Relaxed crystal structures

CaMg2Sb2 (P-3m1), relaxed in PBE:
{"group": "P-3m1", "cell": {"a": 4.687, "c": 7.572}, "sites": [["Ca", "1a", 0, 0, 0], ["Mg", "2d", "1/3", "2/3", 0.369], ["Sb", "2d", "1/3", "2/3", 0.7562]]}

LiMgSb (F-43m), relaxed in PBE:
{"group": "F-43m", "cell": {"a": 6.646}, "sites": [["Sb", "4a", 0, 0, 0], ["Li", "4b", 0.5, 0.5, 0.5], ["Mg", "4c", 0.25, 0.25, 0.25]]}
